Relaxed structures: Pm-3m ScRh3(100) on P63/mmc NiSb(10-10)

5 cells of ScRh3(100) on 4 of NiSb(10-10), with [010] along [1-210]; the film is strained by +4.9% and +0.6% in the plane and −3.0% along its normal. The learned potential PET-MAD placed the film on the substrate, for up to three pairs of terminations. DFT then relaxed up to 6 Å on each side of the interface, with the rest of the substrate held and the rest of the film rigid, and the same atoms of each slab alone.

The interface (32 Ni, 45 Rh, 32 Sb and 15 Sc atoms), relaxed in r2SCAN+rVV10:
124
Lattice="3.9148 0 0 0 20.406 0 0 0 38.4" pbc="T T F"
Sb 0.001 1.274 7.604
Sb 0.001 6.376 7.604
Sb 0.001 11.477 7.604
Sb 0.001 16.579 7.604
Ni 1.956 0.03 8.764
Ni 1.958 2.518 8.762
Ni 1.956 5.131 8.764
Ni 1.958 7.62 8.762
Ni 1.956 10.233 8.764
Ni 1.958 12.722 8.762
Ni 1.956 15.334 8.764
Ni 1.958 17.823 8.762
Sb 3.914 3.825 9.687
Sb 3.914 8.927 9.687
Sb 3.914 14.028 9.687
Sb 3.914 19.13 9.687
Sb 1.957 1.275 10.963
Sb 1.957 6.377 10.963
Sb 1.957 11.478 10.963
Sb 1.957 16.58 10.963
Ni 0.001 2.559 12.037
Ni 3.914 5.094 12.036
Ni 0.001 7.66 12.037
Ni 3.914 10.195 12.036
Ni 0.001 12.762 12.037
Ni 3.914 15.297 12.036
Ni 0.001 17.863 12.037
Ni 3.914 20.398 12.036
Sb 1.957 3.826 13.157
Sb 1.957 8.928 13.157
Sb 1.957 14.029 13.157
Sb 1.957 19.131 13.157
Sb 0 1.275 14.287
Sb 0 6.377 14.287
Sb 0 11.478 14.287
Sb 0 16.58 14.287
Ni 1.957 2.557 15.406
Ni 1.957 5.098 15.406
Ni 1.958 7.664 15.386
Ni 1.958 10.198 15.369
Ni 1.958 12.797 15.391
Ni 1.958 17.843 15.443
Ni 1.957 20.361 15.417
Ni 1.958 15.338 15.496
Sb 0 3.803 16.534
Sb 0 8.922 16.54
Sb 0 14.112 16.608
Sb 0 19.082 16.613
Sb 1.958 1.247 17.608
Sb 1.957 6.499 17.643
Sb 1.958 11.454 17.584
Sb 1.958 16.555 17.853
Ni 0 5.2 18.619
Ni 0 10.22 18.709
Ni 0.001 12.702 18.655
Ni 0 0.002 18.754
Ni 0 2.562 18.808
Ni 0.001 17.878 18.849
Ni 0 7.678 18.864
Ni 0.001 15.322 19.108
Sb 1.958 4.265 19.784
Sb 1.958 9.105 19.87
Sb 1.958 13.597 19.891
Rh 1.958 1.048 20.145
Sb 1.959 18.89 20.422
Rh 1.959 6.908 21.237
Rh 1.959 15.669 21.328
Rh 1.958 11.319 21.411
Rh 0.001 17.401 21.39
Rh 0.001 5.072 21.461
Rh 0.001 9.273 21.502
Rh 0.001 13.337 21.506
Rh 0.001 1.22 21.724
Rh 1.958 3.012 21.901
Sc 0.001 7.2 23.211
Sc 0.001 11.311 23.282
Sc 0.001 15.354 23.314
Sc 0.001 19.39 23.254
Rh 1.958 5.235 23.401
Rh 1.958 9.246 23.375
Rh 1.959 13.368 23.376
Rh 1.959 17.372 23.365
Rh 1.959 1.001 23.516
Sc 0.001 3.244 23.553
Rh 1.958 7.246 25.217
Rh 0.001 9.248 25.218
Rh 1.959 11.296 25.207
Rh 0.002 13.341 25.235
Rh 1.958 15.378 25.234
Rh 0.001 17.411 25.222
Rh 1.959 19.401 25.232
Rh 0.002 1.03 25.28
Rh 1.958 3.122 25.304
Rh 0.001 5.253 25.281
Rh 1.959 1.091 27.138
Sc 0 3.132 27.116
Rh 1.959 5.172 27.138
Sc 0 7.213 27.116
Rh 1.959 9.254 27.138
Sc 0 11.294 27.116
Rh 1.959 13.335 27.138
Sc 0 15.376 27.116
Rh 1.959 17.416 27.138
Sc 0 19.457 27.116
Rh 0.002 1.091 29.01
Rh 1.959 3.131 29.015
Rh 0.002 5.172 29.01
Rh 1.959 7.212 29.015
Rh 0.002 9.253 29.01
Rh 1.959 11.293 29.015
Rh 0.002 13.334 29.01
Rh 1.959 15.374 29.015
Rh 0.002 17.416 29.01
Rh 1.959 19.455 29.015
Rh 1.961 1.09 30.807
Rh 1.961 5.171 30.807
Rh 1.961 9.252 30.807
Rh 1.961 13.333 30.807
Rh 1.961 17.415 30.807
Sc 0.004 3.131 30.851
Sc 0.004 7.212 30.851
Sc 0.004 11.294 30.851
Sc 0.004 15.375 30.851
Sc 0.004 19.456 30.851

The strained slab of Pm-3m ScRh3(100) alone (45 Rh and 15 Sc atoms), relaxed in r2SCAN+rVV10:
60
Lattice="3.9148 0 0 0 20.406 0 0 0 22.4" pbc="T T F"
Rh 0.004 1.13 6.571
Rh 1.961 3.169 6.573
Rh 0.004 5.212 6.571
Rh 1.961 7.25 6.573
Rh 0.004 9.293 6.571
Rh 1.961 11.332 6.573
Rh 0.004 13.374 6.571
Rh 1.961 15.413 6.573
Rh 0.004 17.455 6.571
Rh 1.961 19.494 6.573
Sc 0.004 3.171 8.345
Sc 0.004 7.252 8.345
Sc 0.004 11.333 8.345
Sc 0.004 15.414 8.345
Sc 0.004 19.496 8.345
Rh 1.961 1.129 8.37
Rh 1.961 5.211 8.37
Rh 1.961 9.292 8.37
Rh 1.961 13.373 8.37
Rh 1.961 17.454 8.37
Rh 0.004 1.13 10.248
Rh 1.961 3.171 10.236
Rh 0.004 5.211 10.248
Rh 1.961 7.252 10.236
Rh 0.004 9.293 10.248
Rh 1.961 11.333 10.236
Rh 0.004 13.374 10.248
Rh 1.961 15.414 10.236
Rh 0.004 17.455 10.248
Rh 1.961 19.495 10.236
Rh 1.962 1.13 12.121
Sc 0.002 3.171 12.099
Rh 1.962 5.212 12.121
Sc 0.002 7.252 12.099
Rh 1.962 9.293 12.121
Sc 0.002 11.334 12.099
Rh 1.962 13.374 12.121
Sc 0.002 15.415 12.099
Rh 1.962 17.455 12.121
Sc 0.002 19.496 12.099
Rh 0.005 1.13 13.994
Rh 1.962 3.17 13.999
Rh 0.005 5.211 13.994
Rh 1.962 7.251 13.999
Rh 0.005 9.292 13.994
Rh 1.962 11.332 13.999
Rh 0.005 13.373 13.994
Rh 1.962 15.413 13.999
Rh 0.005 17.455 13.994
Rh 1.962 19.494 13.999
Rh 1.964 1.129 15.79
Sc 0.006 3.17 15.835
Rh 1.964 5.21 15.79
Sc 0.006 7.251 15.835
Rh 1.964 9.291 15.79
Sc 0.006 11.333 15.835
Rh 1.964 13.372 15.79
Sc 0.006 15.414 15.835
Rh 1.964 17.454 15.79
Sc 0.006 19.495 15.835

The interface (32 Ni, 45 Rh, 32 Sb and 15 Sc atoms), relaxed in r2SCAN+rVV10:
124
Lattice="3.9148 0 0 0 20.406 0 0 0 38.4" pbc="T T F"
Sb 0.001 1.274 7.456
Sb 0.001 6.376 7.456
Sb 0.001 11.477 7.456
Sb 0.001 16.579 7.456
Ni 1.956 0.03 8.617
Ni 1.958 2.518 8.615
Ni 1.956 5.131 8.617
Ni 1.958 7.62 8.615
Ni 1.956 10.233 8.617
Ni 1.958 12.722 8.615
Ni 1.956 15.334 8.617
Ni 1.958 17.823 8.615
Sb 3.914 3.825 9.54
Sb 3.914 8.927 9.54
Sb 3.914 14.028 9.54
Sb 3.914 19.13 9.54
Sb 1.957 1.275 10.816
Sb 1.957 6.377 10.816
Sb 1.957 11.478 10.816
Sb 1.957 16.58 10.816
Ni 0.001 2.559 11.89
Ni 3.914 5.094 11.889
Ni 0.001 7.66 11.89
Ni 3.914 10.195 11.889
Ni 0.001 12.762 11.89
Ni 3.914 15.297 11.889
Ni 0.001 17.863 11.89
Ni 3.914 20.398 11.889
Sb 1.957 3.826 13.01
Sb 1.957 8.928 13.01
Sb 1.957 14.029 13.01
Sb 1.957 19.131 13.01
Sb 0 1.275 14.14
Sb 0 6.377 14.14
Sb 0 11.478 14.14
Sb 0 16.58 14.14
Ni 1.958 5.088 15.248
Ni 1.958 7.666 15.248
Ni 1.957 0.024 15.267
Ni 1.958 2.556 15.311
Ni 1.958 10.198 15.313
Ni 1.957 12.73 15.267
Ni 1.957 15.297 15.252
Ni 1.958 17.863 15.252
Sb 0 14.006 16.308
Sb 0 19.154 16.307
Sb 0 3.794 16.425
Sb 0 8.961 16.426
Sb 1.959 6.378 17.472
Sb 1.958 16.581 17.504
Sb 1.958 1.353 17.625
Sb 1.958 11.401 17.627
Ni 0.001 0.004 18.523
Ni 0.001 12.752 18.525
Ni 0.001 15.317 18.509
Ni 0.001 17.845 18.508
Ni 0.001 5.128 18.584
Ni 0.001 7.628 18.584
Ni 0.001 2.521 18.91
Ni 0.001 10.238 18.921
Sb 1.958 14.052 19.54
Sb 1.958 19.111 19.54
Sb 1.959 4.045 19.693
Sb 1.959 8.709 19.695
Rh 1.959 6.384 21.445
Sc 0.002 0.336 21.549
Sc 0.002 12.426 21.547
Sc 0.003 16.585 21.521
Rh 1.96 2.327 21.616
Rh 1.959 10.438 21.611
Sc 0.002 4.391 21.801
Sc 0.002 8.377 21.802
Rh 1.96 14.537 21.933
Rh 1.96 18.635 21.934
Rh 1.96 0.336 23.487
Rh 0.002 2.287 23.478
Rh 1.96 4.364 23.516
Rh 0.002 6.383 23.495
Rh 1.959 8.403 23.517
Rh 0.002 10.479 23.477
Rh 1.96 12.429 23.486
Rh 1.96 16.585 23.528
Rh 0.003 14.539 23.561
Rh 0.003 18.632 23.562
Sc 0.002 0.273 25.411
Rh 1.96 2.297 25.413
Sc 0.002 4.334 25.398
Rh 1.96 6.383 25.396
Sc 0.002 8.434 25.398
Rh 1.96 10.469 25.413
Sc 0.002 12.494 25.41
Rh 1.96 14.538 25.44
Sc 0.002 16.587 25.432
Rh 1.96 18.634 25.44
Rh 1.959 0.26 27.284
Rh 0.003 2.303 27.291
Rh 1.959 4.341 27.284
Rh 0.003 6.384 27.291
Rh 1.959 8.422 27.284
Rh 0.003 10.465 27.291
Rh 1.959 12.504 27.284
Rh 0.003 14.547 27.291
Rh 1.959 16.585 27.284
Rh 0.003 18.628 27.291
Sc 0.004 0.266 29.165
Rh 1.96 2.303 29.193
Sc 0.004 4.347 29.165
Rh 1.96 6.384 29.193
Sc 0.004 8.428 29.165
Rh 1.96 10.465 29.193
Sc 0.004 12.509 29.165
Rh 1.96 14.546 29.193
Sc 0.004 16.591 29.165
Rh 1.96 18.628 29.193
Rh 1.961 0.255 30.932
Rh 0.002 2.304 30.949
Rh 1.961 4.336 30.932
Rh 0.002 6.385 30.949
Rh 1.961 8.418 30.932
Rh 0.002 10.466 30.949
Rh 1.961 12.499 30.932
Rh 0.002 14.547 30.949
Rh 1.961 16.58 30.932
Rh 0.002 18.628 30.949

The strained slab of Pm-3m ScRh3(100) alone (45 Rh and 15 Sc atoms), relaxed in r2SCAN+rVV10:
60
Lattice="3.9148 0 0 0 20.406 0 0 0 22.4" pbc="T T F"
Sc 0.003 0.264 6.528
Sc 0.003 4.346 6.528
Sc 0.003 8.427 6.529
Sc 0.003 12.507 6.529
Sc 0.003 16.588 6.528
Rh 1.961 2.304 6.668
Rh 1.961 6.385 6.668
Rh 1.961 10.467 6.668
Rh 1.961 14.548 6.668
Rh 1.961 18.629 6.669
Rh 1.96 0.264 8.392
Rh 0.003 2.305 8.402
Rh 1.961 4.345 8.392
Rh 0.003 6.386 8.402
Rh 1.961 8.426 8.392
Rh 0.003 10.467 8.403
Rh 1.96 12.508 8.392
Rh 0.003 14.548 8.402
Rh 1.96 16.589 8.392
Rh 0.003 18.629 8.402
Sc 0.003 0.265 10.29
Rh 1.96 2.304 10.339
Sc 0.003 4.346 10.291
Rh 1.96 6.385 10.339
Sc 0.003 8.427 10.291
Rh 1.96 10.467 10.339
Sc 0.003 12.508 10.291
Rh 1.96 14.548 10.339
Sc 0.003 16.589 10.291
Rh 1.96 18.629 10.339
Rh 1.96 0.263 12.171
Rh 0.003 2.306 12.178
Rh 1.96 4.344 12.171
Rh 0.003 6.387 12.178
Rh 1.96 8.425 12.171
Rh 0.003 10.468 12.178
Rh 1.96 12.506 12.171
Rh 0.003 14.549 12.178
Rh 1.96 16.588 12.171
Rh 0.003 18.631 12.178
Sc 0.005 0.269 14.052
Rh 1.961 2.305 14.079
Sc 0.005 4.35 14.052
Rh 1.961 6.387 14.079
Sc 0.005 8.431 14.052
Rh 1.961 10.468 14.079
Sc 0.005 12.512 14.052
Rh 1.961 14.549 14.079
Sc 0.005 16.593 14.052
Rh 1.961 18.63 14.079
Rh 1.962 0.258 15.819
Rh 0.003 2.306 15.836
Rh 1.962 4.339 15.819
Rh 0.003 6.388 15.836
Rh 1.962 8.42 15.819
Rh 0.003 10.469 15.836
Rh 1.962 12.502 15.819
Rh 0.003 14.55 15.836
Rh 1.962 16.583 15.819
Rh 0.003 18.631 15.836
